Relaxed point defects in K2PdTe2 (Immm)

Each is one defect in a periodic cell, named by the atoms that it adds and removes. Nearby atoms may have rearranged, and its site needn't be the most stable one. Unless it was free, the lattice is the bulk crystal's, which may come from another functional.

One Pd vacancy (K20Pd9Te20, charge -2), relaxed in r2SCAN+rVV10:
49
Lattice="5.0794 3.9315 9.9884 -10.1587 0 7.9908 -5.0794 -11.7945 1.9977" pbc="T T T"
Te -5.075 -5.677 3.994
K -2.047 -3.988 4.028
Te -5.072 -2.144 4.073
Pd -0.012 0.041 4.096
Te -5.068 -9.839 4.247
Pd -5.091 -3.939 6.021
K -7.298 -0.012 5.984
K -3.046 0.039 5.969
K -7.146 -7.814 6.076
K -3.003 -7.811 6.107
Te -0.039 -1.733 6.067
Pd -10.179 -7.928 7.946
Te -5.115 -5.697 8.017
K -2.071 -3.877 7.964
K -8.193 -3.834 7.982
Te -5.131 -2.16 8.006
Te -5.076 -10.013 8.112
Pd 0.007 0.009 8.076
Te -0.002 -5.99 9.745
Te -10.197 -9.694 9.936
Te -10.182 -6.124 9.892
K -3.01 0.002 9.941
K -13.242 -7.963 9.996
K -7.151 -7.867 10.033
K -2.863 -7.881 10.02
Pd -5.081 -3.932 9.988
K -7.297 0.016 9.954
K 3.08 0.097 9.974
Te 0.038 1.828 10.036
Te 0.021 -1.743 10.081
Te -10.159 -1.876 10.228
Pd -10.169 -7.877 11.897
Te -5.083 2.147 11.862
Te -5.029 -5.707 11.968
K -8.089 -3.99 12.009
K -1.966 -4.033 11.991
Te -5.045 -2.167 11.96
Pd 0.019 0.062 12.026
Te -10.12 -6.134 13.904
K -7.158 -0.055 13.866
K -3.014 -0.052 13.897
K -7.114 -7.905 14.006
K -2.862 -7.853 13.991
Pd -5.069 -3.928 13.952
Te -5.092 1.972 15.723
Pd -10.146 -7.906 15.876
Te -5.087 -5.723 15.9
K -8.113 -3.879 15.945
Te -5.087 -2.19 15.977

One Pd vacancy (K20Pd9Te20, charge -1, atomic moments summing to 0.7 μB), relaxed in r2SCAN+rVV10:
49
Lattice="5.0794 3.9315 9.9884 -10.1587 0 7.9908 -5.0794 -11.7945 1.9977" pbc="T T T"
Te -5.065 -5.675 3.969
K -2.046 -3.986 4.018
Te -5.069 -2.164 4.036
Pd -0.017 -0.007 3.963
Te -5.07 -9.815 4.225
Pd -5.083 -3.946 6.003
Te -0.054 -1.762 5.983
K -7.252 -0.019 5.986
K -3.07 0.033 5.986
K -7.155 -7.787 6.071
K -2.992 -7.769 6.088
Te -5.08 -10.051 7.995
Pd -10.173 -7.912 7.995
Te -5.098 -5.698 8.012
K -8.161 -3.903 7.972
K -2.079 -3.877 7.977
Te -5.132 -2.168 7.995
Pd -0.007 -0.01 7.982
Te 0.003 -5.974 9.861
Te -10.19 -9.657 10.01
K -13.209 -7.889 9.999
K -7.124 -7.882 10.002
K -2.898 -7.898 10.008
Te -10.155 -6.128 9.961
Pd -5.082 -3.932 9.986
Te -0.006 -1.739 10.012
K -7.261 0.031 9.965
K -3.037 0.015 9.97
K 3.047 0.024 9.974
Te 0.029 1.791 9.964
Te -10.163 -1.892 10.112
Pd -10.15 -7.857 11.992
Te -5.027 -5.697 11.976
K -8.081 -3.99 11.996
K -2 -3.963 12
Te -5.064 -2.168 11.962
Pd 0.013 0.045 11.978
Te -5.079 2.185 11.979
K -7.168 -0.097 13.883
K -3.005 -0.08 13.902
K -7.09 -7.899 13.987
K -2.908 -7.847 13.986
Te -10.104 -6.104 13.99
Pd -5.08 -3.921 13.97
Te -5.09 1.947 15.746
Te -5.091 -5.703 15.937
Pd -10.142 -7.859 16.01
K -8.115 -3.881 15.955
Te -5.096 -2.192 16.004

One interstitial Te atom (K20Pd10Te21, charge -2), loosely relaxed in r2SCAN+rVV10:
51
Lattice="5.0794 3.9315 9.9884 -10.1587 0 7.9908 -5.0794 -11.7945 1.9977" pbc="T T T"
Pd -5.084 -11.646 2.09
Te -5.223 -5.752 3.944
Te -5.216 -2.195 3.998
Te -5.081 -9.973 4.123
K -2.321 -3.976 4.115
Pd -0.053 0.051 4.08
K -7.227 -0.066 5.851
K -3.154 -0.017 5.86
K -3.158 -7.922 6.015
K -7.31 -7.85 5.96
Pd -5.19 -3.991 5.964
Te -0.113 -1.644 6.124
Pd -10.336 -8.038 7.778
Te -5.144 -5.765 7.938
Te -5.104 -2.207 7.931
K -2.068 -3.948 8.005
Te -5.292 -9.953 8.059
Pd -0.099 0.129 8.074
K -8.115 -4.071 8.418
Te 0.026 -6.174 9.726
K -7.155 0.112 9.66
Te -10.221 -9.749 9.773
K -13.3 -8.007 9.827
Te -10.248 -6.458 9.924
Pd -4.884 -3.989 9.903
K -2.975 0.085 9.854
K -2.958 -7.876 9.986
Te 0.02 -1.749 9.962
K -7.169 -7.844 10.071
Te -10.095 -1.679 10.06
Te 0.072 1.858 10.103
K 3.056 -0.132 10.22
Te -4.302 -2.3 11.848
Te -4.897 -5.735 11.866
K -1.726 -4.232 11.875
Pd -10.316 -8.183 11.955
Te -9.258 -4.265 11.997
Pd -0.056 -0.011 11.982
Te -5.274 1.848 11.97
K -7.347 -1.892 12.479
Pd -4.92 -3.985 13.845
K -7.246 -7.92 13.854
K -2.986 -7.878 13.98
Te -10.281 -6.46 14.001
K -3.151 0.02 14.142
K -7.296 0.504 14.529
K -8.181 -4.074 15.636
Te -5.189 -5.861 15.708
Te -5.259 -2.196 15.83
Pd -10.284 -8.245 15.99
Te -5.027 2.041 16.38

One interstitial K atom (K21Pd10Te20, charge +1), relaxed in r2SCAN+rVV10:
51
Lattice="5.0794 3.9315 9.9884 -10.1587 0 7.9908 -5.0794 -11.7945 1.9977" pbc="T T T"
Pd -0.144 -0.014 0.115
K -3.201 -7.851 2.13
Te -0.219 -1.702 2.165
Te -5.238 -10.03 4.091
Te -5.245 -5.687 4.094
K -2.165 -3.953 4.06
Te -5.193 -2.158 4.108
Pd -0.168 0.06 4.13
K -3.181 0.032 6.002
K -7.29 -7.972 6.081
K -3.219 -7.871 6.075
Pd -4.951 -3.931 6.063
Te -0.186 -1.701 6.118
K -7.261 0.025 6.082
K -7.861 -4.093 6.442
Pd -10.339 -7.871 8.033
Te -5.14 -5.711 8.038
Te -5.214 -9.999 8.137
K -2.103 -3.933 8.086
Te -5.13 -2.178 8.054
Pd -0.141 0.033 8.118
K -7.918 -3.82 9.473
K -3.159 0.038 9.841
Te -10.326 -9.594 10.039
Te -10.32 -6.111 10.042
Pd -4.994 -3.962 10.036
K 2.921 0.017 10.049
K -7.274 -7.896 10.068
K -3.151 -7.884 10.075
Te -0.134 -6.144 10.103
Te -0.154 -1.727 10.108
K -7.281 0.065 10.055
Te -0.13 1.779 10.123
Pd -10.333 -7.838 12.045
Te -5.226 -5.723 11.995
Te -5.245 -2.22 12.005
K -2.169 -3.969 12.069
Pd -0.099 0.019 12.093
K -8.232 -3.938 12.651
K -3.092 0.06 13.341
Te -10.372 -9.585 14.014
Pd -5.237 -3.982 14.011
K -7.301 -7.853 14.056
K -3.208 -7.831 14.056
Te -10.362 -6.126 14.098
K -7.273 0.041 14.054
Te -5.283 -5.703 16.023
Te -5.328 -2.24 15.984
Pd -10.31 -7.88 16.072
Te -5.209 2.165 16.069
K -8.32 -3.946 16.251

One interstitial Pd atom (K20Pd11Te20, charge +2), relaxed in r2SCAN+rVV10:
51
Lattice="5.0794 3.9315 9.9884 -10.1587 0 7.9908 -5.0794 -11.7945 1.9977" pbc="T T T"
Pd -0.024 -0.036 0.038
Te -0.479 -1.684 2.032
Te -4.961 -2.247 3.919
Te -4.985 -10.025 4.008
Te -5.126 -5.76 4.028
Pd -0.03 0.007 4.002
K -2.007 -4.229 4.183
K -3.018 -0.029 5.92
Pd -4.992 -3.931 5.957
Te 0.005 -1.749 5.976
K -7.103 -0.008 5.959
K -7.094 -7.865 6.075
K -2.999 -7.888 6.052
Te -5.072 -2.146 7.924
Te -5.032 -10.06 8.028
Pd -10.142 -7.809 7.995
Te -5.087 -5.641 7.975
K -2.041 -3.977 7.987
K -8.14 -3.932 8.009
Pd 0.084 -0.032 8.001
Pd -5.112 -3.858 9.931
Te -0.055 -1.835 9.937
K -3.045 -0.009 9.937
Te -10.141 -9.579 9.97
K -13.191 -7.872 9.98
K -7.103 -7.88 9.977
K -3.024 -7.922 10.036
Te 0.004 -6.18 10.014
Te -10.139 -6.102 10.013
K -7.155 -0.047 9.954
Te 0.118 1.666 10.04
Te -5.188 -5.626 11.866
K -2.063 -3.89 11.943
Pd -10.103 -7.857 11.999
K -8.189 -3.908 12.002
Te -5.122 -2.173 11.982
Pd 0.029 -0.134 11.977
Pd 2.035 1.757 11.983
Te -5.036 2.162 11.96
K -3.051 -7.091 13.924
Pd -5.089 -3.962 13.941
K -7.039 -7.869 13.958
K -7.091 0.022 13.961
K -3.023 0.013 13.969
Te -10.069 -6.186 14.056
Te -5.023 -2.215 15.918
Pd -10.105 -7.943 16.015
Te -5.142 -5.63 16.022
K -8.135 -3.939 15.955
Te -5.054 2.134 16.031
K -7.085 -0.309 17.82

One interstitial Pd atom (K20Pd11Te20, charge +1, atomic moments summing to 0.8 μB), relaxed in r2SCAN+rVV10:
51
Lattice="5.0794 3.9315 9.9884 -10.1587 0 7.9908 -5.0794 -11.7945 1.9977" pbc="T T T"
Te -0.45 -1.689 2.024
Te -4.954 -2.24 3.939
Te -4.978 -9.996 4.003
Te -5.127 -5.768 4.026
Pd -0.044 0.03 3.994
K -2.003 -4.229 4.175
K -3.012 -0.014 5.914
Pd -5.015 -3.946 5.964
Te -0.015 -1.75 5.959
K -7.109 -0.015 5.963
K -7.097 -7.866 6.074
K -2.986 -7.891 6.056
Te -5.066 -2.148 7.927
Te -5.021 -10.042 8.033
Pd -10.146 -7.828 7.996
Te -5.081 -5.664 7.982
K -2.038 -3.974 7.978
K -8.137 -3.931 8.011
Pd 0.061 -0.035 7.994
Pd -5.124 -3.872 9.936
Te -0.048 -1.835 9.938
K -3.039 -0.014 9.939
Te -10.147 -9.604 9.973
K -13.174 -7.867 9.978
K -7.107 -7.893 9.983
K -3.013 -7.905 10.04
Te -10.12 -6.103 10.014
Te 0.031 -6.149 9.998
K -7.158 -0.047 9.955
Te 0.127 1.675 10.032
Pd 5.036 3.925 10.019
Te -5.194 -5.64 11.874
K -2.062 -3.893 11.941
Pd -10.115 -7.87 11.999
K -8.189 -3.898 11.993
Te -5.113 -2.169 11.984
Pd -0.01 -0.123 11.982
Pd 2.034 1.75 11.992
Te -5.031 2.145 11.964
K -3.034 -7.107 13.92
Pd -5.102 -3.962 13.948
K -7.048 -7.878 13.96
Te -10.069 -6.174 14.049
K -7.095 0.013 13.964
K -3.022 0.014 13.978
Te -5.016 -2.209 15.927
Pd -10.109 -7.933 16.012
Te -5.139 -5.653 16.018
K -8.127 -3.933 15.951
Te -5.072 2.137 16.033
K -7.076 -0.298 17.824

Te in place of one K atom (K19Pd10Te21, charge +1), loosely relaxed in r2SCAN+rVV10:
50
Lattice="5.0794 3.9315 9.9884 -10.1587 0 7.9908 -5.0794 -11.7945 1.9977" pbc="T T T"
Pd 0.025 0.019 0.054
K -2.093 -3.901 4.014
Te -5.125 -2.167 4.012
Pd -0.06 -0.086 4.043
Te -5.064 -10.102 4.1
Te -5.099 -5.617 4.06
K -2.997 -7.811 5.687
Pd -5.123 -3.878 6.041
Te 0 -1.842 6.016
K -3.073 -0.058 6.016
K -7.095 -0.014 5.996
K -7.075 -7.89 6.05
Te -0.039 1.628 6.07
Pd -10.392 -7.871 8.007
Te -5.094 -5.684 7.992
K -2.046 -3.961 8.034
K -8.122 -3.889 7.954
Pd 0.118 -0.129 8.035
Te -5.073 -2.138 8.065
K -3.07 -7.859 9.929
K 3.056 0.036 9.926
Te -10.346 -9.608 10.034
K -7.254 -7.848 9.982
Te -10.392 -6.125 10.016
Pd -5.051 -3.936 10.006
Te -10.2 -1.776 9.975
K -3.064 0.041 10.033
Te -0.009 1.71 9.969
Te 0.061 -6.044 10.131
Te 0.045 -1.82 10.124
K -7.139 -0.004 10.059
K -8.091 -3.923 11.85
Pd -10.196 -7.847 11.993
Te -5.062 -5.693 11.984
Te -5.027 -2.183 12.009
Pd 0.004 -0.004 12.026
K -1.976 -3.952 12.155
K -7.056 -7.852 13.967
K -3.055 -7.877 13.967
Te -10.092 -6.066 13.956
Pd -5.001 -3.94 13.994
K -7.101 -0.018 13.962
K -3.059 0.012 14.019
Te -10.135 -9.517 14.059
K -7.974 -3.951 15.588
Pd -10.021 -7.725 16.009
Te -5.003 -5.691 15.992
Te -5.012 -2.187 15.999
Te -5.09 2.257 15.959
Te -8.062 -3.907 18.915

Te in place of one K atom (K19Pd10Te21, charge +3), relaxed in r2SCAN+rVV10:
50
Lattice="5.0794 3.9315 9.9884 -10.1587 0 7.9908 -5.0794 -11.7945 1.9977" pbc="T T T"
Te -3.272 -7.834 1.995
Te -4.906 -9.992 3.898
Te -5.032 -5.801 3.853
Te -5.051 -2.264 4.017
Pd 0.134 0.088 3.998
K -2.03 -3.817 4.064
K -7.079 -0.089 5.913
K -7.07 -7.904 5.956
K -2.996 -7.849 6.006
Pd -4.929 -4.094 5.967
Te 0.025 -1.677 5.959
K -3.076 -0.024 5.987
Te -5.048 -2.318 7.927
Pd -10.324 -7.845 8.01
Te -5.078 -5.779 8.006
K -1.993 -3.997 8.014
K -8.137 -3.907 7.965
Pd 0.136 -0.058 8.016
Pd -10.065 0.018 7.979
Te -5.101 -10.084 8.066
K 3.046 0.201 9.874
Te -10.692 -9.514 10.017
K -3.041 -7.864 10.044
K -7.342 -7.824 10.029
Te -10.802 -6.147 9.954
Pd -5.081 -3.987 9.983
Te -10.131 -1.713 10.001
K -7.066 -0.162 10.041
K -3.035 -0.079 9.989
Te -0.051 1.721 10
Te 0.086 -6.054 10.085
Te 0.119 -1.833 10.06
Pd -10.325 -7.778 11.959
Te -5.11 -5.701 11.999
K -2.084 -4 11.975
K -8.079 -3.868 11.98
Te -5.019 -2.213 11.978
Pd 0.024 -0.054 11.975
Te -10.053 -6.031 13.941
Te -10.099 -9.489 13.965
K -3.014 -7.856 13.993
K -7.022 -7.846 14.021
Pd -5.035 -3.94 13.998
K -7.032 0.007 13.955
K -3.013 -0.012 13.972
Te -5.046 2.254 15.908
Pd -9.984 -7.732 15.962
Te -5.024 -5.663 16.018
K -8.056 -3.894 15.97
Te -5.004 -2.181 16.006

Te in place of one K atom (K19Pd10Te21, charge -1), relaxed in r2SCAN+rVV10:
50
Lattice="5.0794 3.9315 9.9884 -10.1587 0 7.9908 -5.0794 -11.7945 1.9977" pbc="T T T"
Te -3.86 -7.872 2.037
Te -5.064 -10.004 3.836
K -2.037 -3.994 3.939
Te -5.108 -2.097 4.041
Pd 0.085 0.019 3.988
Te -5.102 -5.508 4.122
K -2.959 -7.85 5.691
K -7.088 -7.856 5.991
Te 0.025 -1.755 5.993
K -3.026 -0.004 6.035
Pd -5.124 -3.763 6.09
K -7.12 0.024 6.058
Te -5.038 -10.08 7.978
Pd -10.058 -7.831 7.959
Te -5.053 -5.685 7.954
K -8.063 -3.904 7.985
K -2.04 -3.928 7.985
Pd 0.123 -0.056 7.988
Te -5.032 -2.059 8.162
K -3.062 -7.872 9.919
Te -0.008 -6.27 9.879
K -7.134 0.079 9.915
Pd 5.026 3.869 9.943
Te -10.069 -9.549 9.951
K -7.061 -7.851 9.978
Te -10.056 -6.094 9.965
Pd -5.076 -3.96 10.009
Te -10.148 -1.755 9.993
K 3.094 -0.062 10.004
K -2.972 0.026 10
Te 0.058 1.729 9.969
Te 0.07 -1.796 10.165
Te -5.068 2.076 11.833
Pd -10.087 -7.827 11.961
Te -5.097 -5.741 11.986
K -8.119 -3.974 12.038
K -2.156 -3.941 11.97
Te -5.115 -2.206 11.999
Pd -0.02 0.067 12.04
K -7.076 -0.004 13.93
K -3.072 0.058 13.946
K -7.155 -7.874 13.988
K -3.042 -7.894 13.968
Te -10.138 -6.087 14.028
Pd -5.079 -3.965 13.982
Pd -10.224 -8.007 15.895
Te -5.032 -2.16 15.927
Te -5.014 -5.711 15.983
Te -5.132 2.112 15.952
K -8.031 -3.963 16.297

K in place of one Te atom (K21Pd10Te19, charge +1), relaxed in r2SCAN+rVV10:
50
Lattice="5.0794 3.9315 9.9884 -10.1587 0 7.9908 -5.0794 -11.7945 1.9977" pbc="T T T"
Te -5.058 -5.921 3.948
K -4.976 -9.475 3.969
K -2.018 -3.998 4.001
Te -5.084 -2.34 4.006
Pd -0.031 -0.182 3.962
Pd -5.061 -4.116 5.984
Te -0.047 -1.79 6.041
K -7.13 -0.026 5.969
K -3.054 0.02 5.982
K -7.266 -7.606 6.224
K -2.885 -7.611 6.266
Te -5.105 -9.941 7.754
Te -5.045 -2.289 7.908
Pd -0.036 0.119 7.855
Pd -10.155 -7.879 8.008
K -2.005 -4.025 7.963
K -8.13 -3.928 7.99
Pd -10.171 -0.215 7.99
Te -5.078 -5.72 8.102
K -13.06 -7.575 9.63
Te -0.026 -1.678 9.788
K -7.083 -0.186 9.931
Te -10.236 -9.622 10.028
Te -10.053 -6.117 10.014
Pd -5.089 -3.913 10.019
Te -10.173 -1.824 9.984
K -3.104 0.027 9.968
K 3.043 0.04 9.966
Te -0.03 1.709 10.047
K -7.097 -7.958 10.072
K -3.016 -7.944 10.087
Te 0.015 -6.072 10.176
K -2.157 -3.69 11.663
Pd -0.005 -0.135 11.945
Pd -10.164 -7.858 12.021
Te -5.012 -5.665 12.028
K -8.094 -3.934 12.007
Te -5.127 -2.133 12.01
Te -5.141 2.214 12.035
K 1.996 3.79 12.059
K -7.106 -7.902 14.031
Te -10.054 -6.095 14.007
Pd -5.068 -3.896 14.004
K -3.038 -0.09 13.974
K -7.201 -0.007 13.952
K -8.108 -4.009 15.929
Te -5.076 2.073 15.888
Te -5.039 -5.679 15.967
Te -5.176 -2.155 16.029
Pd -10.133 -7.828 16.073

K in place of one Te atom (K21Pd10Te19, charge +3), relaxed in r2SCAN+rVV10:
50
Lattice="5.0794 3.9315 9.9884 -10.1587 0 7.9908 -5.0794 -11.7945 1.9977" pbc="T T T"
K -5.079 -9.512 4.012
Te -5.076 -5.944 3.975
K -2.052 -4.041 4.002
Te -5.095 -2.382 4.014
Pd -0.017 -0.258 3.969
K -7.037 0.011 5.917
Pd -5.064 -4.145 5.99
Te -0.031 -1.755 6.035
K -3.114 0.005 5.99
K -7.268 -7.559 6.261
K -2.911 -7.584 6.258
Te -5.107 -10.105 7.746
K -8.105 -3.94 7.945
Te -5.055 -2.297 7.893
Pd -0.02 0.048 7.923
Pd -10.138 -7.818 7.978
K -2.048 -4.03 8.007
Pd -10.171 -0.276 8.008
Te -5.072 -5.737 8.124
K -13.041 -7.554 9.704
Te -0.027 -1.758 9.828
K -7.069 -0.191 9.869
K -3.121 0.021 9.94
Te -10.224 -9.535 10.006
Te -10.044 -6.074 9.969
Pd -5.083 -3.907 10.011
Te -10.174 -1.9 9.995
K 3.027 0.012 9.957
K -3.102 -7.959 10.081
K -7.087 -7.937 10.098
Te -0.041 1.645 10.062
Te 0.008 -6.183 10.259
K -2.184 -3.66 11.725
Pd -10.165 -7.766 11.998
Te -4.985 -5.635 12.034
K -8.059 -3.965 11.998
Te -5.148 -2.106 11.973
Pd -0.016 -0.189 11.974
K 1.948 3.73 12.068
K -3.039 -0.078 13.922
K -7.139 0.008 13.927
Te -10.216 -9.487 13.996
K -7.07 -7.864 14.012
Te -10.059 -6.037 14.018
Pd -5.05 -3.842 13.979
Te -4.982 -5.626 15.932
Te -5.06 2.207 15.888
Pd -10.13 -7.763 16.025
K -8.052 -4.017 15.98
Te -5.181 -2.1 15.981

K in place of one Te atom (K21Pd10Te19, charge -1), relaxed in r2SCAN+rVV10:
50
Lattice="5.0794 3.9315 9.9884 -10.1587 0 7.9908 -5.0794 -11.7945 1.9977" pbc="T T T"
K -5.021 -9.719 3.99
Te -5.034 -5.959 3.98
K -1.993 -3.861 3.967
Te -5.083 -2.251 4.082
Pd -0.053 -0.145 4.189
Pd -5.067 -4.115 5.994
K -7.181 -0.059 5.993
K -3.003 -0.009 5.992
K -7.249 -7.616 6.225
K -2.905 -7.642 6.27
Te -0.052 -1.898 6.271
Te -5.126 -9.903 7.893
Te -5.046 -2.294 7.942
Pd -0.027 0.141 7.947
Pd -10.143 -7.847 7.987
K -2.041 -4.083 8.002
K -8.183 -3.794 7.965
Te -5.115 -5.735 8.107
K -13.056 -7.608 9.679
Te -10.075 -6.024 9.941
Te 0.008 -1.668 9.873
K -7.071 -0.135 9.908
K -3.054 0.037 9.927
Te -10.221 -9.636 9.971
Pd -5.096 -3.932 10.041
Te -10.154 -1.631 9.996
K 3.077 0.168 9.957
K -2.979 -7.968 10.108
K -7.13 -7.904 10.114
Te 0.021 -6.067 10.057
Te -0.034 1.768 10.105
K -2.125 -3.738 11.686
Pd -10.182 -7.818 11.922
K -8.143 -3.812 11.973
Te -5.099 -2.106 11.977
Pd 0.016 -0.11 12.031
Te -5.02 -5.675 12.057
K 2.002 3.807 12.083
Te -10.234 -9.561 13.915
Te -10.085 -6.04 13.917
K -7.268 -0.054 13.877
K -2.98 -0.11 13.9
Pd -5.055 -3.858 13.991
K -7.138 -7.876 14.064
Te -5.088 1.976 15.665
Pd -10.145 -7.808 15.967
Te -5.015 -5.66 15.959
K -8.08 -4.035 15.969
Te -5.156 -2.106 16.015
Pd -5.066 3.753 17.794

K in place of one Te atom (K21Pd10Te19, charge +2, atomic moments summing to 0.7 μB), relaxed in r2SCAN+rVV10:
50
Lattice="5.0794 3.9315 9.9884 -10.1587 0 7.9908 -5.0794 -11.7945 1.9977" pbc="T T T"
Te -5.065 -5.927 3.948
Pd -0.025 -0.188 3.948
K -4.972 -9.468 3.967
K -2.036 -4.023 4.005
Te -5.087 -2.359 4.006
K -7.088 -0.016 5.947
Pd -5.06 -4.13 5.982
Te -0.046 -1.75 6.015
K -3.087 0.024 5.992
K -7.272 -7.592 6.222
K -2.898 -7.6 6.256
Te -5.101 -10.008 7.737
Te -5.05 -2.295 7.9
Pd -0.032 0.094 7.879
Pd -10.149 -7.862 8.007
K -2.027 -4.021 7.967
K -8.118 -3.948 7.987
Pd -10.175 -0.217 8.01
Te -5.078 -5.729 8.107
K -13.051 -7.561 9.638
Te -0.028 -1.709 9.791
K -7.065 -0.198 9.91
Te -10.24 -9.597 10.029
Te -10.052 -6.106 10.007
Pd -5.092 -3.913 10.016
Te -10.17 -1.859 9.99
K -3.111 0.027 9.967
K 3.039 0.022 9.973
Te -0.031 1.686 10.044
K -7.096 -7.951 10.078
K -3.054 -7.94 10.078
Te 0.013 -6.111 10.216
K -2.174 -3.673 11.676
Pd -0.005 -0.155 11.948
Pd -10.17 -7.832 12.02
Te -5.002 -5.656 12.032
K -8.073 -3.954 12.007
Te -5.137 -2.127 12.003
Te -5.143 2.244 12.035
K 1.977 3.773 12.062
K -7.089 -7.891 14.02
Te -10.056 -6.076 14.017
Pd -5.068 -3.882 14
K -3.04 -0.088 13.969
K -7.169 -0.007 13.965
K -8.084 -4.015 15.94
Te -5.071 2.142 15.908
Te -5.024 -5.663 15.961
Te -5.181 -2.141 16.019
Pd -10.134 -7.805 16.054

K in place of one Pd atom (K21Pd9Te20, charge -1), loosely relaxed in r2SCAN+rVV10:
50
Lattice="5.0794 3.9315 9.9884 -10.1587 0 7.9908 -5.0794 -11.7945 1.9977" pbc="T T T"
Te -5.075 -5.676 4.012
K -2.068 -4.06 4.073
Te -5.065 -2.16 4.079
Pd -0.03 0.024 4.139
Te -5.049 -9.745 4.384
K -7.222 0.017 5.787
Pd -5.135 -3.931 6.033
K -3.08 0.038 6.023
K -7.172 -7.776 6.122
K -2.959 -7.747 6.116
Te -0.087 -1.726 6.104
Pd -10.197 -7.919 7.939
Te -5.141 -5.691 8.017
K -8.212 -3.898 7.98
K -2.158 -3.784 7.953
Te -5.226 -2.144 8.018
Te -5.111 -10.023 8.117
Pd 0.002 0.026 8.091
Te -0.028 -5.842 9.581
K -2.958 -7.861 9.834
Te -10.258 -9.699 9.918
Te -10.176 -6.135 9.895
K -2.994 0.021 9.925
K -13.239 -7.9 9.987
Pd -5.077 -3.934 9.987
K 3.083 0.029 9.988
K -7.16 -7.888 10.054
Te 0.02 -1.731 10.082
K -7.206 -0.005 10.129
Te 0.105 1.833 10.057
Te -10.13 -2.024 10.393
Pd -10.158 -7.892 11.885
Te -5.048 2.155 11.858
K -0.037 -7.865 11.985
Te -4.929 -5.724 11.958
K -7.997 -4.085 12.022
K -1.944 -3.966 11.999
Te -5.017 -2.178 11.957
Pd 0.043 0.055 12.037
K 2.146 3.904 12.206
Te -10.071 -6.141 13.871
Pd -5.017 -3.936 13.943
K -7.199 -0.119 13.857
K -2.986 -0.094 13.853
K -7.077 -7.907 13.958
Te -5.106 1.878 15.589
Pd -10.128 -7.891 15.836
Te -5.094 -5.706 15.899
K -8.09 -3.806 15.903
Te -5.083 -2.19 15.964

Pd in place of one K atom (K19Pd11Te20, charge +1), relaxed in r2SCAN+rVV10:
50
Lattice="5.0794 3.9315 9.9884 -10.1587 0 7.9908 -5.0794 -11.7945 1.9977" pbc="T T T"
Pd -2.996 -7.901 2.914
Te -4.799 -9.859 3.767
Te -4.774 -5.879 3.76
Pd 0.165 0.198 3.913
Te -4.977 -2.306 3.955
K -1.941 -3.809 4.103
K -7.016 -7.833 5.821
K -7.121 -0.135 5.846
Pd -4.907 -4.116 5.914
Te 0.036 -1.551 5.897
K -3.045 0.001 5.959
K -2.887 -7.856 6.142
Te -5.091 -9.888 7.943
K -1.987 -3.986 7.93
Te -5.074 -2.288 7.859
Pd -0.062 0.14 7.922
Te -5.102 -5.731 8.014
K -8.158 -3.903 8.009
Pd -10.458 -7.893 8.06
Te 0.002 -1.694 9.81
Pd -15.118 -11.784 9.925
Te 0.055 -6.178 9.908
K -3.073 -0.097 9.939
K 2.959 0.153 9.92
Te -11.119 -9.483 10.05
K -7.472 -7.864 9.982
K -3.054 -7.864 10.039
Te -11.147 -6.306 10.037
Pd -5.061 -3.918 9.975
Te -10.113 -1.688 9.995
Te -0.12 1.799 10.003
K -7.064 -0.188 10.095
K -1.898 -3.938 11.809
Pd 0.093 -0.062 11.883
Te -4.924 2.117 11.919
Pd -10.349 -7.876 12.003
Te -5.071 -5.654 11.977
Te -4.974 -2.214 12.028
K -8.068 -3.844 12.11
K -7.023 -7.854 14.042
K -2.926 -7.759 13.96
Te -10.003 -6.105 13.964
Pd -5.011 -3.949 14.041
K -2.897 -0.114 13.981
K -7.046 0.048 13.984
Pd -10.085 -7.91 15.916
Te -5.084 2.164 15.94
Te -4.994 -5.694 16.043
Te -5.005 -2.194 16.067
K -8.071 -3.932 16.177
